Relaxed structures from a DFT study of a stack of SiO2 on Si(001)

They can include metastable forms and reference structures, such as a clean host or a free molecule. Learned potentials proposed many of the starting structures, and made any amorphous part.

A periodic cell (H6O86Si166), relaxed in r2SCAN:
258
Lattice="12.1738 0 0 0 12.1738 0 -0.3008 0.1299 29.8115" pbc="T T T"
O 0.974 8.328 0.001
O 5.98 6.071 0.102
Si 9.366 11.251 0.109
O 3.817 1.389 0.212
Si 2.469 8.951 0.404
Si 2.267 0.925 0.539
O 10.425 10.09 0.477
Si 4.491 5.553 0.638
Si 11.735 7.678 0.631
Si 7.121 10.567 0.628
Si 5.296 1.923 0.698
Si 11.915 3.91 0.731
Si 7.467 6.618 0.672
Si 9.567 3.285 0.892
O 9.884 0.307 1.011
Si 2.329 10.983 1.681
Si 3.525 7.341 1.824
Si 6.12 0.08 1.924
Si 1.122 2.435 1.949
Si 7.21 8.59 1.932
Si 10.914 9.433 1.922
Si 8.42 4.966 2.035
Si 12.108 5.869 1.982
Si 4.828 3.737 2.071
Si 9.668 1.396 2.217
Si 4.18 11.561 3.147
Si 5.332 8.01 3.241
Si 0.521 10.418 3.164
Si 2.925 3.142 3.316
Si 1.771 6.642 3.26
Si 9.046 9.095 3.33
Si 7.811 0.69 3.434
Si 11.587 1.784 3.449
Si 6.649 4.285 3.411
Si 10.254 5.556 3.387
Si 1.129 8.55 4.544
Si 3.55 1.221 4.564
Si 5.997 6.18 4.643
Si 4.757 9.805 4.63
Si 10.881 3.68 4.694
Si 2.369 4.919 4.724
Si 8.447 10.963 4.67
Si -0.044 12.111 4.723
Si 7.209 2.483 4.789
Si 9.657 7.344 4.76
Si 1.784 0.61 6.02
Si 5.336 1.836 6.022
Si 0.525 4.307 6.049
Si 4.206 5.53 6.041
Si 11.526 7.973 6.021
Si 2.934 9.158 5.974
Si 6.599 10.37 6.013
Si 10.265 11.558 6.048
Si 9.069 3.074 6.08
Si 7.805 6.737 6.061
Si 9.672 1.23 7.4
Si 1.146 2.456 7.371
Si 4.779 3.678 7.384
Si 8.432 4.905 7.415
Si -0.07 6.137 7.394
Si 3.57 7.356 7.381
Si 7.208 8.561 7.412
Si 10.882 9.757 7.421
Si 2.36 10.967 7.383
Si 5.988 12.196 7.381
Si 7.825 0.64 8.737
Si 11.497 1.859 8.747
Si 2.959 3.08 8.743
Si 6.602 4.274 8.761
Si 10.272 5.524 8.752
Si 1.755 6.728 8.751
Si 5.391 7.941 8.771
Si 9.045 9.146 8.775
Si 0.533 10.395 8.761
Si 4.174 11.574 8.751
Si -0.073 0.054 10.121
Si 3.563 1.247 10.096
Si 7.234 2.46 10.118
Si 10.898 3.694 10.11
Si 2.373 4.901 10.116
Si 5.988 6.095 10.136
Si 9.638 7.306 10.139
Si 1.125 8.55 10.097
Si 4.786 9.767 10.121
Si 8.436 10.999 10.105
Si 2.949 9.139 11.449
Si 1.747 0.662 11.487
Si 5.392 1.847 11.451
Si 9.063 3.105 11.471
Si 0.568 4.279 11.477
Si 4.17 5.497 11.525
Si 7.815 6.68 11.513
Si 11.48 7.927 11.463
Si 6.611 10.397 11.468
Si 10.259 11.627 11.461
Si 9.68 1.299 12.827
Si -0.033 6.103 12.817
Si 7.188 8.55 12.795
Si 10.832 9.768 12.775
Si 2.333 10.962 12.776
Si 5.996 12.225 12.834
Si 1.187 2.485 12.898
Si 4.808 3.639 12.855
Si 8.446 4.866 12.925
Si 3.532 7.349 12.861
Si 8.99 9.198 14.128
Si 0.5 10.326 14.098
Si 4.141 11.553 14.14
Si 7.829 0.749 14.168
Si 11.496 1.904 14.219
Si 10.356 5.513 14.195
Si 5.373 7.98 14.175
Si 3.051 3.013 14.294
Si 6.579 4.226 14.287
Si 1.737 6.698 14.259
Si 9.721 7.403 15.447
Si 8.369 11.067 15.445
Si -0.099 12.155 15.427
Si 5.977 6.165 15.501
Si 3.591 1.103 15.637
Si 10.925 3.713 15.646
Si 2.506 4.892 15.611
Si 1.051 8.548 15.569
Si 4.774 9.784 15.562
Si 7.152 2.393 15.757
Si 7.944 6.592 16.664
Si 10.28 11.442 16.731
Si 1.774 0.107 16.818
Si 2.83 9.356 16.832
Si 6.442 10.928 16.79
Si 8.892 3.554 16.899
Si 0.684 4.325 16.937
Si 11.251 8.465 16.9
Si 5.54 1.05 17.008
Si 4.306 5.574 17.029
O 8.293 5.065 17.145
O 10.732 9.961 17.269
O 2.322 10.825 17.337
O 0.404 5.786 17.604
H 4.796 4.351 17.733
H 10.034 0.157 17.898
O 7.846 7.624 17.925
O 1.26 0.77 18.214
O 1.041 3.358 18.207
O 3.065 8.427 18.177
O 6.89 10.162 18.187
O 9.238 3.103 18.438
O 11.35 7.848 18.41
Si 4.141 7.303 18.666
Si 11.716 6.347 18.849
Si 7.029 8.678 18.828
O 10.376 5.47 18.993
O 5.535 8.08 18.977
Si 1.585 2.099 19.059
Si 4.611 1.352 19.21
O 3.198 2.193 19.247
Si 9.674 4.152 19.605
O 4.336 12.025 19.808
O 3.712 6.72 20.145
O 5.622 2.145 20.2
O 0.428 6.325 20.181
O 7.833 8.815 20.22
O 8.401 4.644 20.443
O 0.792 1.985 20.466
O 10.767 3.424 20.51
H 2.139 11.01 20.584
O 6.066 5.722 20.801
O 10.593 0.877 21.141
O 8.004 1.479 21.074
H 2.411 7.962 21.106
O 8.717 11.151 21.125
Si 3.467 11.393 21.052
Si 11.54 2.202 21.196
Si 4.703 6.359 21.4
Si 6.555 2.035 21.516
Si 7.268 4.93 21.533
Si 8.125 9.704 21.54
Si 9.111 0.446 21.648
Si 0.543 6.933 21.67
O 4.213 10.102 21.681
O 1.724 8.028 21.778
O 6.731 3.522 22.131
O 11.323 7.642 22.058
O 3.35 0.355 22.204
O 5.068 7.705 22.206
O 4 5.247 22.333
O 6.727 9.829 22.33
O 9.204 9.04 22.521
O 5.867 1.074 22.636
O 0.78 5.663 22.645
Si 5.239 9.264 22.594
O 11.776 2.65 22.733
O 7.776 5.849 22.768
Si 4.341 1.136 23.208
O 3.904 2.686 23.17
O 9.967 4.574 23.203
Si 10.397 8.236 23.226
O 9.023 0.537 23.264
Si 3.876 4.231 23.588
Si 10.995 3.513 23.859
Si 8.954 5.654 23.862
O 9.74 7.04 24.11
Si 1.075 5.3 24.183
O 11.295 9.148 24.226
O 4.979 9.433 24.193
O 2.454 4.492 24.298
O 11.293 0.238 24.46
Si 9.843 0.935 24.59
O 4.249 0.451 24.68
O -0.097 4.324 24.747
O 5.044 4.51 24.683
O 10.088 2.523 24.755
O 1.142 6.665 25.029
O 1.697 11.996 24.959
O 4.805 7.051 25.128
O 8.383 5.112 25.265
Si 5.434 8.506 25.448
O 7.061 8.491 25.597
Si 0.22 12.16 25.603
Si 11.181 9.379 25.835
Si 3.087 12.277 25.756
O 9.057 0.441 25.89
Si 4.944 5.62 25.859
O 9.587 9.428 26.092
O -0.243 10.753 26.3
Si 1.118 7.376 26.478
O 2.262 8.522 26.5
O 0.314 1.321 26.562
O 11.864 8.136 26.638
Si 8.072 9.262 26.614
O 2.911 1.396 26.727
Si 7.747 5.073 26.742
O 3.311 11.005 26.724
O 3.673 5.257 26.767
O 6.278 5.746 26.752
O 7.451 10.748 26.813
O 4.82 8.973 26.877
O 7.455 3.55 27.181
Si 8.274 12.092 27.18
Si 3.325 9.479 27.252
Si 1.558 1.929 27.453
O 1.75 3.55 27.613
O 1.381 6.209 27.592
O 7.266 1.032 27.755
Si 2.475 5.008 27.812
O 8.733 5.871 27.757
O 8.17 8.467 28.016
Si 7.284 2.513 28.401
O 9.323 11.727 28.355
Si 8.74 7.15 28.788
O 3.023 9.384 28.842
O 1.274 1.211 28.881
H -0.158 4.279 29.133
O 5.893 2.612 29.241
H 6.033 10.481 29.197
O 8.562 2.793 29.345
O 3.16 5.155 29.276
O 10.271 7.422 29.319

A periodic cell (H6O86Si166), relaxed in HSE06:
258
Lattice="12.1738 0 0 0 12.1738 0 -0.3008 0.1299 29.8115" pbc="T T T"
O 0.971 8.331 0.034
O 5.984 6.082 0.132
Si 9.372 11.264 0.133
O 3.824 1.378 0.252
Si 2.465 8.955 0.42
O 10.435 10.116 0.514
Si 2.272 0.925 0.569
Si 4.494 5.56 0.648
Si 5.303 1.917 0.722
Si 7.469 6.626 0.696
Si 11.729 7.686 0.655
Si 7.131 10.572 0.657
Si 11.913 3.913 0.768
Si 9.567 3.297 0.928
O 9.87 0.33 1.023
Si 2.331 10.983 1.705
Si 3.525 7.345 1.837
Si 10.916 9.44 1.947
Si 6.123 0.079 1.951
Si 1.123 2.436 1.974
Si 12.106 5.878 2.007
Si 7.212 8.596 1.956
Si 4.828 3.741 2.079
Si 8.42 4.978 2.063
Si 9.664 1.403 2.241
Si 0.526 10.418 3.186
Si 4.181 11.56 3.165
Si 2.928 3.146 3.329
Si 1.773 6.646 3.274
Si 5.33 8.013 3.255
Si 6.646 4.289 3.425
Si 10.255 5.562 3.408
Si 9.047 9.096 3.351
Si 7.811 0.691 3.457
Si 11.589 1.782 3.466
Si 3.551 1.224 4.573
Si 1.133 8.551 4.559
Si 4.757 9.805 4.645
Si 10.882 3.681 4.704
Si 2.371 4.921 4.734
Si 5.996 6.183 4.653
Si 8.447 10.963 4.687
Si -0.044 12.11 4.739
Si 7.208 2.487 4.803
Si 9.658 7.348 4.779
Si 1.785 0.613 6.027
Si 5.334 1.837 6.03
Si 4.206 5.533 6.049
Si 11.529 7.975 6.032
Si 2.935 9.158 5.986
Si 6.599 10.37 6.023
Si 9.069 3.077 6.087
Si 0.525 4.309 6.054
Si 7.803 6.739 6.069
Si 10.265 11.559 6.06
Si 9.671 1.233 7.404
Si 1.145 2.458 7.373
Si 4.778 3.679 7.387
Si 8.431 4.906 7.419
Si -0.07 6.137 7.397
Si 3.57 7.356 7.387
Si 7.207 8.562 7.418
Si 10.882 9.758 7.428
Si 2.36 10.969 7.388
Si 5.987 12.198 7.385
Si 7.824 0.641 8.736
Si 11.496 1.861 8.745
Si 2.958 3.081 8.742
Si 6.602 4.274 8.76
Si 10.272 5.525 8.751
Si 1.755 6.728 8.751
Si 5.39 7.941 8.773
Si 9.044 9.146 8.777
Si 0.533 10.398 8.762
Si 4.174 11.576 8.751
Si -0.075 0.058 10.117
Si 3.561 1.248 10.092
Si 7.233 2.461 10.113
Si 10.897 3.695 10.105
Si 2.372 4.9 10.111
Si 5.987 6.093 10.132
Si 9.637 7.305 10.136
Si 1.123 8.55 10.092
Si 4.785 9.768 10.117
Si 8.435 11 10.1
Si 5.391 1.848 11.443
Si 2.947 9.139 11.438
Si 1.745 0.665 11.479
Si 9.062 3.105 11.462
Si 0.567 4.277 11.469
Si 4.169 5.495 11.516
Si 7.815 6.677 11.505
Si 11.478 7.928 11.454
Si 6.61 10.399 11.457
Si 10.258 11.63 11.452
Si 9.678 1.3 12.817
Si 4.804 3.639 12.845
Si -0.035 6.103 12.802
Si 3.53 7.348 12.845
Si 7.186 8.55 12.777
Si 10.831 9.769 12.759
Si 2.33 10.963 12.76
Si 5.996 12.227 12.822
Si 1.185 2.486 12.888
Si 8.443 4.863 12.914
Si 8.987 9.201 14.105
Si 0.499 10.324 14.08
Si 4.139 11.556 14.117
Si 7.826 0.752 14.155
Si 11.494 1.903 14.205
Si 10.354 5.51 14.176
Si 1.735 6.696 14.239
Si 5.372 7.98 14.152
Si 3.048 3.014 14.282
Si 6.575 4.223 14.274
Si 9.718 7.404 15.416
Si 8.37 11.068 15.423
Si -0.101 12.151 15.407
Si 5.974 6.166 15.477
Si 1.052 8.545 15.546
Si 4.772 9.786 15.529
Si 3.588 1.098 15.616
Si 10.921 3.713 15.629
Si 2.501 4.895 15.594
Si 7.143 2.391 15.744
Si 7.942 6.597 16.634
Si 10.281 11.431 16.709
Si 1.775 0.098 16.794
Si 2.835 9.352 16.804
Si 6.438 10.928 16.756
Si 8.884 3.56 16.876
Si 0.683 4.318 16.921
Si 11.25 8.456 16.868
Si 5.531 1.039 16.991
Si 4.306 5.573 17.002
O 8.291 5.071 17.106
O 10.737 9.951 17.234
O 2.327 10.818 17.304
O 0.4 5.766 17.606
H 4.795 4.347 17.699
H 10.038 0.137 17.882
O 7.848 7.633 17.89
O 3.083 8.42 18.141
O 6.877 10.158 18.15
O 1.267 0.757 18.191
O 1.054 3.335 18.169
O 9.214 3.113 18.417
O 11.34 7.834 18.373
Si 4.153 7.299 18.642
Si 11.702 6.341 18.834
Si 7.031 8.681 18.797
Si 1.586 2.084 19.035
O 10.365 5.465 18.982
O 5.546 8.069 18.95
Si 4.601 1.326 19.204
O 3.196 2.177 19.233
Si 9.662 4.148 19.589
O 4.311 12.011 19.816
O 3.727 6.719 20.121
O 5.627 2.105 20.186
O 0.397 6.334 20.173
O 7.837 8.832 20.184
O 0.779 1.975 20.435
O 8.405 4.64 20.444
O 10.754 3.403 20.476
H 2.123 11.002 20.619
O 6.08 5.735 20.802
O 10.587 0.87 21.139
O 7.998 1.46 21.096
H 2.404 7.953 21.067
O 8.719 11.145 21.137
Si 3.456 11.39 21.073
Si 11.533 2.193 21.173
Si 4.707 6.358 21.383
Si 6.546 2.019 21.512
Si 7.268 4.921 21.529
Si 8.119 9.695 21.521
Si 9.113 0.437 21.662
Si 0.533 6.958 21.651
O 1.707 8.059 21.719
O 4.207 10.107 21.705
O 6.714 3.513 22.102
O 11.323 7.664 22.058
O 3.346 0.357 22.219
O 5.043 7.699 22.203
O 4.007 5.234 22.301
O 6.72 9.805 22.305
O 9.188 9.021 22.502
O 5.855 1.08 22.645
O 0.792 5.699 22.631
Si 5.235 9.254 22.597
O 11.773 2.655 22.703
O 7.77 5.814 22.782
Si 4.332 1.142 23.22
O 3.896 2.689 23.178
O 9.969 4.57 23.206
Si 10.382 8.236 23.221
O 9.042 0.528 23.277
Si 3.879 4.239 23.57
Si 11.007 3.511 23.841
Si 8.954 5.641 23.868
O 9.729 7.034 24.093
Si 1.083 5.318 24.162
O 11.263 9.15 24.23
O 5 9.419 24.197
O 2.462 4.517 24.274
O 11.306 0.243 24.483
Si 9.857 0.937 24.601
O 4.241 0.463 24.694
O 10.111 2.523 24.746
O -0.079 4.326 24.713
O 5.045 4.528 24.66
O 1.147 6.669 25.025
O 1.699 11.998 24.98
O 4.804 7.057 25.16
O 8.407 5.109 25.282
Si 5.436 8.51 25.468
O 7.059 8.504 25.634
Si 0.225 12.154 25.627
Si 11.177 9.371 25.84
Si 3.087 12.281 25.774
O 9.072 0.455 25.906
Si 4.948 5.612 25.857
O 9.59 9.414 26.122
O -0.244 10.742 26.302
Si 1.127 7.372 26.475
O 2.263 8.522 26.513
O 0.322 1.303 26.598
O 11.873 8.129 26.63
Si 8.075 9.27 26.643
O 2.913 1.394 26.75
O 6.285 5.729 26.741
O 3.305 11.008 26.738
Si 7.758 5.074 26.754
O 3.688 5.219 26.766
O 7.472 10.762 26.832
O 4.812 8.988 26.887
O 7.47 3.558 27.211
Si 8.295 12.104 27.198
Si 3.317 9.485 27.266
Si 1.565 1.924 27.48
O 1.756 3.544 27.637
O 1.401 6.2 27.578
O 7.294 1.046 27.775
Si 2.489 5 27.814
O 8.725 5.889 27.77
O 8.168 8.479 28.046
Si 7.296 2.522 28.427
O 9.332 11.733 28.379
Si 8.738 7.159 28.808
O 1.286 1.215 28.91
O 3.009 9.391 28.854
H -0.165 4.276 29.169
H 6.041 10.486 29.228
O 5.903 2.595 29.264
O 3.174 5.173 29.274
O 10.264 7.429 29.347
O 8.561 2.82 29.379
